Relaxed structures from a DFT study of SiI2OH adsorbed on Si-terminated tetragonal WSi2(112)

They can include metastable forms and reference structures, such as a clean host or a free molecule. Learned potentials proposed many of the starting structures, and made any amorphous part.

A slab (HI2OSi61W24), relaxed in rev-vdW-DF2 with the first 48 atoms held:
89
Lattice="12.8777 0 0 -3.2607 9.6582 0 0 0 25" pbc="T T F"
Si 3.079 3.092 6
Si 9.518 3.092 6
Si -0.154 6.311 6
Si 6.285 6.311 6
Si 3.051 9.531 6
Si 9.49 9.531 6
Si 5.51 2.3 6.67
Si 11.949 2.3 6.67
Si 2.276 5.519 6.67
Si 8.715 5.519 6.67
Si -0.957 8.739 6.67
Si 5.482 8.739 6.67
W 1.479 1.485 7.322
W 7.918 1.485 7.322
W 4.685 4.705 7.322
W 11.124 4.705 7.322
W 1.451 7.924 7.322
W 7.89 7.924 7.322
Si 3.887 0.671 7.973
Si 10.326 0.671 7.973
Si 0.654 3.89 7.973
Si 7.093 3.89 7.973
Si 3.86 7.109 7.973
Si 10.299 7.109 7.973
Si 3.085 3.098 8.643
Si 9.524 3.098 8.643
Si -0.148 6.317 8.643
Si 6.29 6.317 8.643
Si 3.057 9.537 8.643
Si 9.496 9.537 8.643
W 5.493 2.283 9.294
W 11.932 2.283 9.294
W 2.26 5.503 9.294
W 8.699 5.503 9.294
W -0.973 8.722 9.294
W 5.465 8.722 9.294
Si 1.462 1.468 9.946
Si 7.901 1.468 9.946
Si 4.668 4.688 9.946
Si 11.107 4.688 9.946
Si 1.435 7.907 9.946
Si 7.874 7.907 9.946
Si 3.893 0.676 10.616
Si 10.332 0.676 10.616
Si 0.66 3.896 10.616
Si 7.099 3.896 10.616
Si 3.866 7.115 10.616
Si 10.304 7.115 10.616
W 3.078 3.101 11.272
W 9.509 3.095 11.263
W -0.151 6.306 11.273
W 6.28 6.312 11.275
W 3.052 9.523 11.27
W 9.496 9.521 11.262
Si 5.502 2.304 11.879
Si 11.943 2.292 11.868
Si 2.281 5.521 11.928
Si 8.706 5.519 11.877
Si -0.96 8.735 11.877
Si 5.473 8.736 11.874
Si 1.455 1.446 12.773
Si 7.911 1.446 12.763
Si 4.665 4.691 12.791
Si 11.095 4.67 12.758
Si 1.446 7.884 12.779
Si 7.879 7.906 12.772
W 0.651 3.901 13.15
W 3.917 0.701 13.174
W 10.363 0.703 13.153
W 7.121 3.915 13.179
W 10.327 7.137 13.184
W 3.917 7.17 13.258
Si 3.1 3.034 13.871
Si 9.515 3.039 13.879
Si -0.151 6.271 13.88
Si 6.309 6.279 13.888
Si 3.056 9.494 13.878
Si 9.491 9.495 13.881
Si 5.747 2.181 14.389
Si 12.073 2.254 14.362
Si 8.894 5.441 14.382
Si -0.765 8.665 14.383
Si 2.291 5.248 14.512
Si 5.732 8.704 14.471
Si 3.506 6.706 15.756
O 5.599 8.749 16.133
H 6.154 9.414 16.575
I 5.086 5.4 17.199
I 2.102 8.169 17.213

A slab (HI2OSi61W24), relaxed in rev-vdW-DF2 with the first 48 atoms held:
89
Lattice="12.8777 0 0 -3.2607 9.6582 0 0 0 25" pbc="T T F"
Si 3.079 3.092 6
Si 9.518 3.092 6
Si -0.154 6.311 6
Si 6.285 6.311 6
Si 3.051 9.531 6
Si 9.49 9.531 6
Si 5.51 2.3 6.67
Si 11.949 2.3 6.67
Si 2.276 5.519 6.67
Si 8.715 5.519 6.67
Si -0.957 8.739 6.67
Si 5.482 8.739 6.67
W 1.479 1.485 7.322
W 7.918 1.485 7.322
W 4.685 4.705 7.322
W 11.124 4.705 7.322
W 1.451 7.924 7.322
W 7.89 7.924 7.322
Si 3.887 0.671 7.973
Si 10.326 0.671 7.973
Si 0.654 3.89 7.973
Si 7.093 3.89 7.973
Si 3.86 7.109 7.973
Si 10.299 7.109 7.973
Si 3.085 3.098 8.643
Si 9.524 3.098 8.643
Si -0.148 6.317 8.643
Si 6.29 6.317 8.643
Si 3.057 9.537 8.643
Si 9.496 9.537 8.643
W 5.493 2.283 9.294
W 11.932 2.283 9.294
W 2.26 5.503 9.294
W 8.699 5.503 9.294
W -0.973 8.722 9.294
W 5.465 8.722 9.294
Si 1.462 1.468 9.946
Si 7.901 1.468 9.946
Si 4.668 4.688 9.946
Si 11.107 4.688 9.946
Si 1.435 7.907 9.946
Si 7.874 7.907 9.946
Si 3.893 0.676 10.616
Si 10.332 0.676 10.616
Si 0.66 3.896 10.616
Si 7.099 3.896 10.616
Si 3.866 7.115 10.616
Si 10.304 7.115 10.616
W 3.062 3.094 11.312
W 9.512 3.089 11.276
W -0.149 6.288 11.28
W 6.283 6.3 11.271
W 3.046 9.528 11.277
W 9.49 9.535 11.272
Si 5.503 2.287 11.891
Si 11.918 2.312 11.854
Si 2.261 5.537 11.873
Si 8.711 5.511 11.885
Si -0.951 8.724 11.891
Si 5.48 8.74 11.872
Si 1.474 1.443 12.728
Si 7.905 1.447 12.75
Si 4.72 4.681 12.676
Si 7.862 7.87 12.743
Si 11.085 4.665 12.771
Si 1.467 7.907 12.762
W 3.916 0.7 13.192
W 10.346 0.69 13.171
W 7.12 3.92 13.185
W 3.917 7.148 13.165
W 10.331 7.13 13.174
W 0.66 3.937 13.297
Si -0.138 6.36 13.829
Si 3.067 2.991 13.925
Si 9.519 3.036 13.906
Si 6.303 6.264 13.896
Si 9.486 9.408 13.855
Si 3.063 9.463 13.905
Si -0.643 1.998 14.359
Si 5.794 2.155 14.397
Si 2.78 5.316 14.379
Si 8.905 5.427 14.412
Si 5.7 8.644 14.365
Si -0.78 8.682 14.436
Si 0.192 4.311 15.695
H 11.058 5.336 15.964
O -1.03 5.08 16.494
I -0.258 1.917 17.012
I 2.186 5.258 17.129

A slab (HI2OSi61W24), relaxed in rev-vdW-DF2 with the first 48 atoms held:
89
Lattice="12.8777 0 0 -3.2607 9.6582 0 0 0 25" pbc="T T F"
Si 3.079 3.092 6
Si 9.518 3.092 6
Si -0.154 6.311 6
Si 6.285 6.311 6
Si 3.051 9.531 6
Si 9.49 9.531 6
Si 5.51 2.3 6.67
Si 11.949 2.3 6.67
Si 2.276 5.519 6.67
Si 8.715 5.519 6.67
Si -0.957 8.739 6.67
Si 5.482 8.739 6.67
W 1.479 1.485 7.322
W 7.918 1.485 7.322
W 4.685 4.705 7.322
W 11.124 4.705 7.322
W 1.451 7.924 7.322
W 7.89 7.924 7.322
Si 3.887 0.671 7.973
Si 10.326 0.671 7.973
Si 0.654 3.89 7.973
Si 7.093 3.89 7.973
Si 3.86 7.109 7.973
Si 10.299 7.109 7.973
Si 3.085 3.098 8.643
Si 9.524 3.098 8.643
Si -0.148 6.317 8.643
Si 6.29 6.317 8.643
Si 3.057 9.537 8.643
Si 9.496 9.537 8.643
W 5.493 2.283 9.294
W 11.932 2.283 9.294
W 2.26 5.503 9.294
W 8.699 5.503 9.294
W -0.973 8.722 9.294
W 5.465 8.722 9.294
Si 1.462 1.468 9.946
Si 7.901 1.468 9.946
Si 4.668 4.688 9.946
Si 11.107 4.688 9.946
Si 1.435 7.907 9.946
Si 7.874 7.907 9.946
Si 3.893 0.676 10.616
Si 10.332 0.676 10.616
Si 0.66 3.896 10.616
Si 7.099 3.896 10.616
Si 3.866 7.115 10.616
Si 10.304 7.115 10.616
W 3.073 3.089 11.269
W 9.513 3.094 11.274
W -0.151 6.307 11.266
W 6.286 6.295 11.266
W 3.049 9.534 11.268
W 9.487 9.529 11.27
Si 5.509 2.302 11.876
Si 11.94 2.292 11.874
Si 2.268 5.522 11.877
Si -0.956 8.744 11.867
Si 5.481 8.739 11.874
Si 8.694 5.508 11.959
Si 11.135 4.695 12.678
Si 1.458 1.443 12.751
Si 7.896 1.449 12.804
Si 4.664 4.668 12.774
Si 1.439 7.892 12.768
Si 7.883 7.88 12.778
W 3.911 0.709 13.168
W 10.362 0.703 13.181
W 0.673 3.923 13.181
W 3.888 7.143 13.169
W 10.354 7.15 13.162
W 7.092 3.901 13.261
Si 3.066 3.037 13.874
Si 9.526 3.041 13.887
Si -0.145 6.26 13.888
Si 6.273 6.28 13.883
Si 3.055 9.498 13.873
Si 9.495 9.462 13.894
Si -0.746 8.653 14.342
Si -0.698 2.18 14.368
Si 2.521 5.408 14.376
Si 5.684 8.653 14.377
Si 5.619 2.216 14.502
Si 9.231 5.412 14.566
Si 7.569 4.326 15.749
O 5.455 2.234 16.159
H 4.851 1.569 16.534
I 8.757 2.63 17.211
I 6.073 5.659 17.27
